Relaxed structures from a DFT study of the bcc Mo(001) / Si-terminated fluorite CoSi2(001) junction

They can include metastable forms and reference structures, such as a clean host or a free molecule. Learned potentials proposed many of the starting structures, and made any amorphous part.

The stack (36 Co, 91 Mo and 72 Si atoms, net moment 2.1 μB), relaxed in r2SCAN under constraints:
199
Lattice="11.3181 0 0 0 11.3181 0 0 0 34" pbc="T T F"
Mo 9.142 0.435 6.5
Mo 4.788 1.306 6.5
Mo 0.435 2.177 6.5
Mo 7.4 3.047 6.5
Mo 3.047 3.918 6.5
Mo 10.012 4.788 6.5
Mo 5.659 5.659 6.5
Mo 1.306 6.53 6.5
Mo 8.271 7.4 6.5
Mo 3.918 8.271 6.5
Mo 10.883 9.142 6.5
Mo 6.53 10.012 6.5
Mo 2.177 10.883 6.5
Mo 0 0 8.079
Mo 6.965 0.871 8.079
Mo 2.612 1.741 8.079
Mo 9.577 2.612 8.079
Mo 5.224 3.482 8.079
Mo 0.871 4.353 8.079
Mo 7.836 5.224 8.079
Mo 3.482 6.094 8.079
Mo 10.448 6.965 8.079
Mo 6.094 7.836 8.079
Mo 1.741 8.706 8.079
Mo 8.706 9.577 8.079
Mo 4.353 10.448 8.079
Mo 9.142 0.435 9.659
Mo 4.788 1.306 9.659
Mo 0.435 2.177 9.659
Mo 7.4 3.047 9.659
Mo 3.047 3.918 9.659
Mo 10.012 4.788 9.659
Mo 5.659 5.659 9.659
Mo 1.306 6.53 9.659
Mo 8.271 7.4 9.659
Mo 3.918 8.271 9.659
Mo 10.883 9.142 9.659
Mo 6.53 10.012 9.659
Mo 2.177 10.883 9.659
Mo 0.874 4.353 11.227
Mo 1.739 8.709 11.246
Mo 6.959 0.869 11.267
Mo 2.616 1.739 11.253
Mo 9.571 2.607 11.265
Mo 5.234 3.483 11.258
Mo 7.832 5.226 11.254
Mo 3.491 6.099 11.258
Mo 10.444 6.969 11.253
Mo 6.098 7.841 11.264
Mo 8.702 9.585 11.262
Mo 4.356 10.445 11.258
Mo 11.313 11.313 11.253
Mo 9.131 0.436 12.838
Mo 4.793 1.303 12.821
Mo 0.441 2.176 12.789
Mo 7.4 3.045 12.831
Mo 3.067 3.918 12.81
Mo 10.015 4.782 12.784
Mo 5.673 5.664 12.818
Mo 1.305 6.528 12.789
Mo 8.276 7.41 12.83
Mo 3.923 8.277 12.814
Mo 10.878 9.143 12.812
Mo 6.529 10.017 12.82
Mo 2.171 10.888 12.806
Mo 0.914 4.347 14.312
Mo 6.963 0.871 14.433
Mo 2.61 1.736 14.389
Mo 9.578 2.604 14.417
Mo 5.246 3.483 14.399
Mo 7.825 5.228 14.381
Mo 3.512 6.117 14.403
Mo 10.44 6.957 14.382
Mo 6.09 7.853 14.409
Mo 1.733 8.709 14.366
Mo 8.698 9.575 14.421
Mo 4.337 10.451 14.394
Mo 11.296 11.301 14.377
Mo 10.024 4.788 15.814
Mo 0.455 2.119 15.857
Mo 1.356 6.561 15.887
Mo 6.499 10.001 15.923
Mo 4.713 1.236 15.99
Mo 7.343 3.024 16.029
Mo 3.174 3.984 15.967
Mo 5.715 5.762 15.984
Mo 3.905 8.316 16.023
Mo 10.819 9.165 15.978
Mo 2.164 10.804 15.953
Mo 9.09 0.416 16.099
Mo 8.282 7.442 16.069
Si 0.84 4.345 16.916
Si 0.02 0.024 17.215
Si 8.047 5.214 17.158
Si 1.614 8.672 17.214
Si 3.604 6.212 17.374
Si 6.111 7.964 17.45
Si 4.526 10.37 17.432
Si 6.858 0.613 17.454
Si 8.402 9.609 17.483
Si 5.935 4.249 17.832
Si 2.675 0.71 17.926
Si 8.762 2.225 17.899
Si 10.084 7.795 17.902
Si 4.235 2.504 17.997
Si 0.535 2.37 18.356
Si 2.607 4.185 18.401
Si 10.194 4.641 18.371
Si 1.115 6.371 18.368
Co 2.746 9.854 18.741
Co 10.182 10.148 18.75
Co 6.36 2.338 18.84
Co 6.782 6.17 18.757
Co 6.413 9.936 18.759
Co 2.508 2.249 19.491
Co 10.073 2.764 19.611
Co 2.975 5.976 19.613
Co 10.624 6.457 19.622
Si 5.044 6.132 20.245
Si 6.516 8.084 20.175
Si 4.589 9.856 20.234
Si 0.781 9.98 20.157
Si 8.272 10.003 20.185
Si 6.387 0.412 20.25
Si 6.597 4.255 20.295
Si 2.639 8.146 20.289
Si 10.202 0.536 20.378
Si 8.085 2.254 20.424
Si 8.442 6.187 20.372
Si 10.142 8.459 20.379
Si 2.701 0.23 20.458
Si 4.619 2.311 20.492
Si 0.665 2.436 20.793
Si 2.687 4.068 20.809
Si 10.443 4.57 20.815
Si 1.119 6.07 20.825
Co 4.561 7.952 21.586
Co 0.694 8.108 21.632
Co 0.807 0.37 21.742
Co 4.603 0.37 21.706
Co 8.243 0.413 21.691
Co 8.409 4.164 21.664
Co 4.744 4.312 21.679
Co 8.278 8.121 21.663
Co 0.908 4.265 22.186
Si 10.177 0.429 23.025
Si 8.328 6.155 23.004
Si 2.689 8.038 23.008
Si 6.425 8.007 23.034
Si 4.578 9.836 23.041
Si 2.712 0.43 23.08
Si 6.445 0.442 23.09
Si 4.618 2.3 23.054
Si 8.333 2.302 23.073
Si 6.543 4.228 23.086
Si 4.609 6.159 23.07
Si 10.162 8.034 23.062
Si 0.794 9.873 23.108
Si 8.336 9.905 23.096
Si 0.795 2.181 23.192
Si 2.957 4.218 23.202
Si 10.149 4.221 23.202
Si 0.782 6.327 23.197
Co 2.687 2.34 24.406
Co 6.46 2.34 24.406
Co 10.232 2.34 24.406
Co 2.687 6.113 24.406
Co 6.46 6.113 24.406
Co 10.232 6.113 24.406
Co 2.687 9.885 24.406
Co 6.46 9.885 24.406
Co 10.232 9.885 24.406
Si 2.687 0.453 25.729
Si 6.46 0.453 25.729
Si 10.232 0.453 25.729
Si 0.801 2.34 25.729
Si 4.573 2.34 25.729
Si 8.346 2.34 25.729
Si 2.687 4.226 25.729
Si 6.46 4.226 25.729
Si 10.232 4.226 25.729
Si 0.801 6.113 25.729
Si 4.573 6.113 25.729
Si 8.346 6.113 25.729
Si 2.687 7.999 25.729
Si 6.46 7.999 25.729
Si 10.232 7.999 25.729
Si 0.801 9.885 25.729
Si 4.573 9.885 25.729
Si 8.346 9.885 25.729
Co 0.801 0.453 27.052
Co 4.573 0.453 27.052
Co 8.346 0.453 27.052
Co 0.801 4.226 27.052
Co 4.573 4.226 27.052
Co 8.346 4.226 27.052
Co 0.801 7.999 27.052
Co 4.573 7.999 27.052
Co 8.346 7.999 27.052

The stack (36 Co, 91 Mo and 72 Si atoms, net moment 2.1 μB), relaxed in r2SCAN under constraints:
199
Lattice="11.3181 0 0 0 11.3181 0 0 0 34" pbc="T T F"
Mo 9.142 0.435 6.5
Mo 4.788 1.306 6.5
Mo 0.435 2.177 6.5
Mo 7.4 3.047 6.5
Mo 3.047 3.918 6.5
Mo 10.012 4.788 6.5
Mo 5.659 5.659 6.5
Mo 1.306 6.53 6.5
Mo 8.271 7.4 6.5
Mo 3.918 8.271 6.5
Mo 10.883 9.142 6.5
Mo 6.53 10.012 6.5
Mo 2.177 10.883 6.5
Mo 0 0 8.079
Mo 6.965 0.871 8.079
Mo 2.612 1.741 8.079
Mo 9.577 2.612 8.079
Mo 5.224 3.482 8.079
Mo 0.871 4.353 8.079
Mo 7.836 5.224 8.079
Mo 3.482 6.094 8.079
Mo 10.448 6.965 8.079
Mo 6.094 7.836 8.079
Mo 1.741 8.706 8.079
Mo 8.706 9.577 8.079
Mo 4.353 10.448 8.079
Mo 9.142 0.435 9.659
Mo 4.788 1.306 9.659
Mo 0.435 2.177 9.659
Mo 7.4 3.047 9.659
Mo 3.047 3.918 9.659
Mo 10.012 4.788 9.659
Mo 5.659 5.659 9.659
Mo 1.306 6.53 9.659
Mo 8.271 7.4 9.659
Mo 3.918 8.271 9.659
Mo 10.883 9.142 9.659
Mo 6.53 10.012 9.659
Mo 2.177 10.883 9.659
Mo 6.966 0.874 11.248
Mo 9.582 2.61 11.247
Mo 7.83 5.222 11.25
Mo 6.083 7.836 11.248
Mo 8.707 9.571 11.246
Mo 2.621 1.743 11.253
Mo 5.222 3.494 11.257
Mo 0.875 4.35 11.255
Mo 3.476 6.097 11.266
Mo 10.449 6.954 11.252
Mo 1.739 8.705 11.263
Mo 4.35 10.451 11.256
Mo 0.009 11.313 11.254
Mo 9.154 0.43 12.782
Mo 4.805 1.316 12.816
Mo 0.449 2.165 12.813
Mo 7.4 3.052 12.824
Mo 3.046 3.931 12.82
Mo 10.007 4.778 12.785
Mo 5.643 5.667 12.814
Mo 1.289 6.534 12.823
Mo 8.254 7.393 12.812
Mo 3.896 8.286 12.847
Mo 10.882 9.13 12.814
Mo 6.537 10.019 12.777
Mo 2.175 10.884 12.818
Mo 7.02 0.906 14.389
Mo 2.653 1.755 14.392
Mo 9.601 2.578 14.371
Mo 5.23 3.536 14.4
Mo 0.895 4.328 14.386
Mo 7.805 5.206 14.375
Mo 3.43 6.128 14.425
Mo 10.412 6.933 14.389
Mo 6.057 7.854 14.369
Mo 1.711 8.705 14.443
Mo 8.72 9.535 14.371
Mo 4.365 10.465 14.377
Mo 0.038 11.289 14.387
Mo 10.037 4.703 15.844
Mo 6.598 10.028 15.797
Mo 9.283 0.378 15.851
Mo 5.515 5.773 15.942
Mo 2.257 10.968 15.944
Mo 4.876 1.458 15.96
Mo 0.542 2.188 16.003
Mo 3.026 3.951 16.031
Mo 1.202 6.463 15.976
Mo 8.199 7.246 16.023
Mo 10.754 8.98 15.983
Mo 7.46 3.11 16.081
Mo 3.71 8.276 16.197
Si 4.585 10.675 17.077
Si 9.799 2.471 17.229
Si 5.226 3.76 17.249
Si 5.981 8.056 17.17
Si 2.826 1.764 17.35
Si 0.801 4.349 17.445
Si 3.129 6.086 17.519
Si 10.427 6.573 17.501
Si 1.188 8.186 17.71
Si 0.786 0.575 17.854
Si 8.739 4.479 17.921
Si 6.827 5.954 17.939
Si 6.408 1.742 17.987
Si 8.735 8.48 17.987
Si 10.232 10.302 17.981
Si 8.434 0.562 18.125
Si 2.817 9.791 18.121
Si 6.675 10.368 18.254
Co 1.041 6.215 18.844
Co 4.902 6.71 18.758
Co 1.197 2.541 18.876
Co 4.499 2.492 18.895
Co 8.68 6.41 19.008
Co 8.455 2.57 19.053
Co 0.87 10.035 19.084
Co 4.724 9.91 19.231
Co 8.531 10.089 19.475
Si 4.753 4.42 20.24
Si 2.947 6.274 20.214
Si 10.475 2.526 20.296
Si 1.008 4.393 20.312
Si 4.704 0.597 20.383
Si 1.001 0.67 20.406
Si 6.519 2.503 20.409
Si 8.576 4.451 20.428
Si 6.664 6.345 20.393
Si 10.528 6.266 20.372
Si 0.995 8.078 20.375
Si 2.845 2.477 20.457
Si 2.805 10.025 20.536
Si 8.536 0.77 20.583
Si 4.791 8.114 20.554
Si 8.565 8.115 20.565
Si 6.568 10.015 20.641
Si 10.481 10.024 20.587
Co 6.618 4.425 21.635
Co 10.462 0.679 21.749
Co 2.907 4.429 21.658
Co 10.463 4.379 21.701
Co 2.852 8.078 21.731
Co 2.843 0.606 21.774
Co 6.585 0.667 21.778
Co 10.49 8.097 21.795
Co 6.666 8.103 21.856
Si 2.881 2.531 23.049
Si 1.027 4.382 23.032
Si 4.765 4.38 23.031
Si 8.538 4.382 23.031
Si 0.992 0.614 23.107
Si 4.719 0.612 23.088
Si 8.532 0.626 23.091
Si 10.427 2.534 23.071
Si 6.655 2.559 23.063
Si 2.885 6.244 23.08
Si 6.656 6.22 23.107
Si 10.433 6.219 23.083
Si 4.74 8.142 23.1
Si 8.588 8.148 23.11
Si 1.021 8.152 23.105
Si 2.877 10.012 23.085
Si 6.652 10.063 23.121
Si 10.438 10.057 23.089
Co 0.998 2.496 24.399
Co 4.77 2.496 24.399
Co 8.543 2.496 24.399
Co 0.998 6.268 24.399
Co 4.77 6.268 24.399
Co 8.543 6.268 24.399
Co 0.998 10.041 24.399
Co 4.77 10.041 24.399
Co 8.543 10.041 24.399
Si 0.998 0.609 25.722
Si 4.77 0.609 25.722
Si 8.543 0.609 25.722
Si 2.884 2.496 25.722
Si 6.657 2.496 25.722
Si 10.429 2.496 25.722
Si 0.998 4.382 25.722
Si 4.77 4.382 25.722
Si 8.543 4.382 25.722
Si 2.884 6.268 25.722
Si 6.657 6.268 25.722
Si 10.429 6.268 25.722
Si 0.998 8.155 25.722
Si 4.77 8.155 25.722
Si 8.543 8.155 25.722
Si 2.884 10.041 25.722
Si 6.657 10.041 25.722
Si 10.429 10.041 25.722
Co 2.884 0.609 27.045
Co 6.657 0.609 27.045
Co 10.429 0.609 27.045
Co 2.884 4.382 27.045
Co 6.657 4.382 27.045
Co 10.429 4.382 27.045
Co 2.884 8.155 27.045
Co 6.657 8.155 27.045
Co 10.429 8.155 27.045

One of the parted halves (91 Mo atoms), relaxed in r2SCAN with the first 39 atoms held:
91
Lattice="11.3181 0 0 0 11.3181 0 0 0 34" pbc="T T F"
Mo 9.142 0.435 6.5
Mo 4.788 1.306 6.5
Mo 0.435 2.177 6.5
Mo 7.4 3.047 6.5
Mo 3.047 3.918 6.5
Mo 10.012 4.788 6.5
Mo 5.659 5.659 6.5
Mo 1.306 6.53 6.5
Mo 8.271 7.4 6.5
Mo 3.918 8.271 6.5
Mo 10.883 9.142 6.5
Mo 6.53 10.012 6.5
Mo 2.177 10.883 6.5
Mo 0 0 8.079
Mo 6.965 0.871 8.079
Mo 2.612 1.741 8.079
Mo 9.577 2.612 8.079
Mo 5.224 3.482 8.079
Mo 0.871 4.353 8.079
Mo 7.836 5.224 8.079
Mo 3.482 6.094 8.079
Mo 10.448 6.965 8.079
Mo 6.094 7.836 8.079
Mo 1.741 8.706 8.079
Mo 8.706 9.577 8.079
Mo 4.353 10.448 8.079
Mo 9.142 0.435 9.659
Mo 4.788 1.306 9.659
Mo 0.435 2.177 9.659
Mo 7.4 3.047 9.659
Mo 3.047 3.918 9.659
Mo 10.012 4.788 9.659
Mo 5.659 5.659 9.659
Mo 1.306 6.53 9.659
Mo 8.271 7.4 9.659
Mo 3.918 8.271 9.659
Mo 10.883 9.142 9.659
Mo 6.53 10.012 9.659
Mo 2.177 10.883 9.659
Mo -0.001 0.007 11.242
Mo 6.96 0.871 11.245
Mo 2.617 1.741 11.246
Mo 9.579 2.606 11.242
Mo 5.226 3.479 11.243
Mo 0.869 4.353 11.239
Mo 7.837 5.232 11.239
Mo 3.483 6.101 11.237
Mo 10.448 6.965 11.24
Mo 6.094 7.829 11.237
Mo 1.739 8.699 11.238
Mo 8.707 9.578 11.239
Mo 4.351 10.452 11.244
Mo 9.13 0.434 12.793
Mo 4.789 1.306 12.773
Mo 0.447 2.18 12.789
Mo 7.41 3.05 12.828
Mo 3.046 3.924 12.829
Mo 10.008 4.783 12.821
Mo 5.654 5.649 12.808
Mo 1.295 6.521 12.794
Mo 8.284 7.409 12.797
Mo 3.923 8.283 12.81
Mo 10.886 9.149 12.822
Mo 6.531 10.005 12.828
Mo 2.168 10.879 12.828
Mo 11.316 0.039 14.415
Mo 6.951 0.865 14.445
Mo 2.621 1.746 14.446
Mo 9.583 2.583 14.418
Mo 5.215 3.444 14.414
Mo 0.871 4.345 14.421
Mo 7.838 5.25 14.402
Mo 3.481 6.125 14.399
Mo 10.451 6.966 14.433
Mo 6.1 7.806 14.404
Mo 1.735 8.682 14.404
Mo 8.706 9.586 14.418
Mo 4.361 10.484 14.415
Mo 9.029 0.369 15.823
Mo 4.78 1.305 15.806
Mo 0.543 2.246 15.823
Mo 9.909 4.607 15.847
Mo 1.288 6.405 15.827
Mo 8.361 7.515 15.828
Mo 10.93 9.368 15.849
Mo 7.499 3.288 15.86
Mo 3.073 4.19 15.859
Mo 5.598 5.418 15.858
Mo 3.969 8.508 15.856
Mo 6.506 9.744 15.857
Mo 2.089 10.63 15.861

One of the parted halves (91 Mo atoms, net moment 12.1 μB), relaxed in r2SCAN with the first 39 atoms held:
91
Lattice="11.3181 0 0 0 11.3181 0 0 0 34" pbc="T T F"
Mo 9.142 0.435 6.5
Mo 4.788 1.306 6.5
Mo 0.435 2.177 6.5
Mo 7.4 3.047 6.5
Mo 3.047 3.918 6.5
Mo 10.012 4.788 6.5
Mo 5.659 5.659 6.5
Mo 1.306 6.53 6.5
Mo 8.271 7.4 6.5
Mo 3.918 8.271 6.5
Mo 10.883 9.142 6.5
Mo 6.53 10.012 6.5
Mo 2.177 10.883 6.5
Mo 0 0 8.079
Mo 6.965 0.871 8.079
Mo 2.612 1.741 8.079
Mo 9.577 2.612 8.079
Mo 5.224 3.482 8.079
Mo 0.871 4.353 8.079
Mo 7.836 5.224 8.079
Mo 3.482 6.094 8.079
Mo 10.448 6.965 8.079
Mo 6.094 7.836 8.079
Mo 1.741 8.706 8.079
Mo 8.706 9.577 8.079
Mo 4.353 10.448 8.079
Mo 9.142 0.435 9.659
Mo 4.788 1.306 9.659
Mo 0.435 2.177 9.659
Mo 7.4 3.047 9.659
Mo 3.047 3.918 9.659
Mo 10.012 4.788 9.659
Mo 5.659 5.659 9.659
Mo 1.306 6.53 9.659
Mo 8.271 7.4 9.659
Mo 3.918 8.271 9.659
Mo 10.883 9.142 9.659
Mo 6.53 10.012 9.659
Mo 2.177 10.883 9.659
Mo -0.001 0.007 11.244
Mo 6.96 0.871 11.248
Mo 2.617 1.741 11.248
Mo 9.579 2.607 11.245
Mo 5.226 3.48 11.244
Mo 0.869 4.353 11.241
Mo 7.836 5.231 11.24
Mo 3.482 6.102 11.239
Mo 10.448 6.965 11.242
Mo 6.094 7.829 11.239
Mo 1.739 8.699 11.239
Mo 8.707 9.578 11.24
Mo 4.352 10.451 11.246
Mo 9.131 0.434 12.794
Mo 4.79 1.305 12.775
Mo 0.446 2.179 12.791
Mo 7.41 3.049 12.829
Mo 3.046 3.923 12.83
Mo 10.008 4.783 12.822
Mo 5.653 5.649 12.809
Mo 1.295 6.521 12.796
Mo 8.282 7.409 12.798
Mo 3.923 8.283 12.812
Mo 10.885 9.148 12.822
Mo 6.531 10.005 12.83
Mo 2.168 10.879 12.829
Mo 11.315 0.037 14.417
Mo 6.954 0.865 14.45
Mo 2.623 1.745 14.448
Mo 9.583 2.585 14.422
Mo 5.215 3.444 14.415
Mo 0.87 4.344 14.425
Mo 7.838 5.25 14.404
Mo 3.479 6.125 14.402
Mo 10.45 6.965 14.436
Mo 6.097 7.808 14.409
Mo 1.735 8.682 14.406
Mo 8.705 9.585 14.422
Mo 4.361 10.483 14.418
Mo 9.039 0.373 15.823
Mo 4.782 1.303 15.807
Mo 0.542 2.24 15.823
Mo 9.908 4.616 15.847
Mo 1.288 6.406 15.829
Mo 8.361 7.51 15.827
Mo 10.925 9.36 15.848
Mo 7.496 3.284 15.86
Mo 3.076 4.184 15.859
Mo 5.592 5.422 15.857
Mo 3.966 8.508 15.859
Mo 6.504 9.752 15.859
Mo 2.087 10.635 15.86

One of the parted halves (36 Co and 72 Si atoms), relaxed in r2SCAN with the first 36 atoms held:
108
Lattice="11.3181 0 0 0 11.3181 0 0 0 34" pbc="T T F"
Co 2.687 2.34 24.406
Co 6.46 2.34 24.406
Co 10.232 2.34 24.406
Co 2.687 6.113 24.406
Co 6.46 6.113 24.406
Co 10.232 6.113 24.406
Co 2.687 9.885 24.406
Co 6.46 9.885 24.406
Co 10.232 9.885 24.406
Si 2.687 0.453 25.729
Si 6.46 0.453 25.729
Si 10.232 0.453 25.729
Si 0.801 2.34 25.729
Si 4.573 2.34 25.729
Si 8.346 2.34 25.729
Si 2.687 4.226 25.729
Si 6.46 4.226 25.729
Si 10.232 4.226 25.729
Si 0.801 6.113 25.729
Si 4.573 6.113 25.729
Si 8.346 6.113 25.729
Si 2.687 7.999 25.729
Si 6.46 7.999 25.729
Si 10.232 7.999 25.729
Si 0.801 9.885 25.729
Si 4.573 9.885 25.729
Si 8.346 9.885 25.729
Co 0.801 0.453 27.052
Co 4.573 0.453 27.052
Co 8.346 0.453 27.052
Co 0.801 4.226 27.052
Co 4.573 4.226 27.052
Co 8.346 4.226 27.052
Co 0.801 7.999 27.052
Co 4.573 7.999 27.052
Co 8.346 7.999 27.052
Si 10.148 4.031 17.646
Si 4.78 9.966 17.64
Si 0.97 6.086 17.704
Si 2.715 7.824 17.699
Si 6.445 0.521 17.756
Si 2.622 0.694 17.778
Si 4.295 2.41 17.827
Si 8.277 2.357 17.754
Si 6.388 4.508 17.828
Si 8.101 6.183 17.78
Si 0.84 2.356 17.877
Si 2.59 4.129 17.896
Si 4.665 6.209 17.896
Si 6.441 7.965 17.878
Si 10.259 8.187 17.895
Si 0.621 9.862 17.892
Si 10.26 0.197 18.004
Si 8.608 9.865 18.007
Co 10.216 6.043 18.72
Co 2.765 9.897 18.716
Co 6.317 2.484 18.911
Co 10.157 2.214 19.024
Co 6.594 9.963 19.031
Co 2.736 6.057 19.165
Co 2.569 2.371 19.426
Co 6.422 6.234 19.427
Co 10.338 9.791 19.695
Si 10.206 4.196 20.293
Si 0.784 6.039 20.339
Si 2.763 8.011 20.335
Si 4.609 9.91 20.292
Si 2.703 0.385 20.392
Si 6.43 0.545 20.364
Si 8.255 2.373 20.362
Si 8.41 6.101 20.394
Si 10.261 7.699 20.367
Si 1.111 9.853 20.362
Si 10.15 0.538 20.538
Si 0.639 2.288 20.49
Si 4.563 2.383 20.462
Si 6.414 4.238 20.462
Si 2.703 4.277 20.541
Si 4.516 6.091 20.54
Si 6.516 8.164 20.491
Si 8.272 9.967 20.541
Co 4.561 0.434 21.71
Co 0.732 4.21 21.737
Co 8.364 4.24 21.71
Co 0.807 7.995 21.672
Co 4.592 8.064 21.734
Co 0.775 0.333 21.754
Co 8.253 0.55 21.789
Co 8.464 8.024 21.76
Co 4.578 4.219 21.851
Si 2.679 0.443 23.084
Si 6.405 0.454 23.109
Si 10.198 0.466 23.11
Si 0.787 2.303 23.087
Si 4.574 2.305 23.102
Si 8.346 2.396 23.109
Si 2.64 4.228 23.108
Si 6.493 4.225 23.102
Si 10.212 4.23 23.101
Si 0.799 6.112 23.074
Si 8.356 6.12 23.086
Si 4.571 6.157 23.108
Si 2.689 8.001 23.073
Si 6.496 8.013 23.089
Si 10.289 7.978 23.125
Si 0.822 9.83 23.125
Si 4.569 9.903 23.099
Si 8.333 9.922 23.11

One of the parted halves (36 Co and 72 Si atoms, net moment 10.1 μB), relaxed in r2SCAN with the first 36 atoms held:
108
Lattice="11.3181 0 0 0 11.3181 0 0 0 34" pbc="T T F"
Co 2.687 2.34 24.406
Co 6.46 2.34 24.406
Co 10.232 2.34 24.406
Co 2.687 6.113 24.406
Co 6.46 6.113 24.406
Co 10.232 6.113 24.406
Co 2.687 9.885 24.406
Co 6.46 9.885 24.406
Co 10.232 9.885 24.406
Si 2.687 0.453 25.729
Si 6.46 0.453 25.729
Si 10.232 0.453 25.729
Si 0.801 2.34 25.729
Si 4.573 2.34 25.729
Si 8.346 2.34 25.729
Si 2.687 4.226 25.729
Si 6.46 4.226 25.729
Si 10.232 4.226 25.729
Si 0.801 6.113 25.729
Si 4.573 6.113 25.729
Si 8.346 6.113 25.729
Si 2.687 7.999 25.729
Si 6.46 7.999 25.729
Si 10.232 7.999 25.729
Si 0.801 9.885 25.729
Si 4.573 9.885 25.729
Si 8.346 9.885 25.729
Co 0.801 0.453 27.052
Co 4.573 0.453 27.052
Co 8.346 0.453 27.052
Co 0.801 4.226 27.052
Co 4.573 4.226 27.052
Co 8.346 4.226 27.052
Co 0.801 7.999 27.052
Co 4.573 7.999 27.052
Co 8.346 7.999 27.052
Si 10.144 4.022 17.643
Si 4.78 9.974 17.643
Si 0.975 6.084 17.704
Si 2.717 7.823 17.701
Si 6.44 0.538 17.759
Si 2.617 0.696 17.78
Si 4.288 2.411 17.832
Si 8.262 2.36 17.759
Si 6.388 4.513 17.833
Si 8.103 6.184 17.781
Si 0.831 2.356 17.878
Si 2.585 4.131 17.897
Si 4.668 6.215 17.897
Si 6.444 7.971 17.878
Si 10.263 8.181 17.905
Si 0.62 9.855 17.904
Si 10.262 0.184 18.016
Si 8.617 9.857 18.016
Co 10.219 6.034 18.715
Co 2.767 9.898 18.714
Co 6.305 2.495 18.92
Co 10.146 2.202 19.022
Co 6.599 9.973 19.023
Co 2.741 6.057 19.168
Co 2.558 2.375 19.429
Co 6.424 6.244 19.429
Co 10.345 9.775 19.726
Si 10.204 4.188 20.291
Si 0.789 6.03 20.34
Si 2.77 8.009 20.338
Si 4.612 9.914 20.291
Si 2.7 0.389 20.393
Si 6.423 0.552 20.366
Si 8.248 2.378 20.366
Si 8.41 6.1 20.393
Si 10.271 7.676 20.364
Si 1.125 9.846 20.363
Si 10.136 0.537 20.542
Si 0.627 2.278 20.488
Si 4.554 2.387 20.469
Si 6.412 4.247 20.469
Si 2.709 4.279 20.542
Si 4.519 6.089 20.542
Si 6.522 8.175 20.489
Si 8.265 9.981 20.542
Co 0.763 0.32 21.747
Co 4.555 0.434 21.709
Co 0.734 4.199 21.732
Co 8.366 4.245 21.709
Co 0.809 7.992 21.67
Co 8.478 8.036 21.748
Co 4.601 8.065 21.731
Co 8.245 0.556 21.789
Co 4.576 4.223 21.856
Si 2.674 0.442 23.077
Si 6.399 0.454 23.105
Si 10.192 0.467 23.105
Si 0.785 2.296 23.081
Si 4.572 2.304 23.097
Si 8.345 2.4 23.105
Si 2.638 4.226 23.105
Si 6.495 4.227 23.096
Si 10.213 4.23 23.093
Si 0.799 6.105 23.065
Si 8.358 6.126 23.077
Si 4.573 6.161 23.105
Si 2.695 8.001 23.065
Si 6.503 8.014 23.082
Si 10.293 7.977 23.122
Si 0.822 9.825 23.122
Si 4.57 9.904 23.092
Si 8.333 9.926 23.105
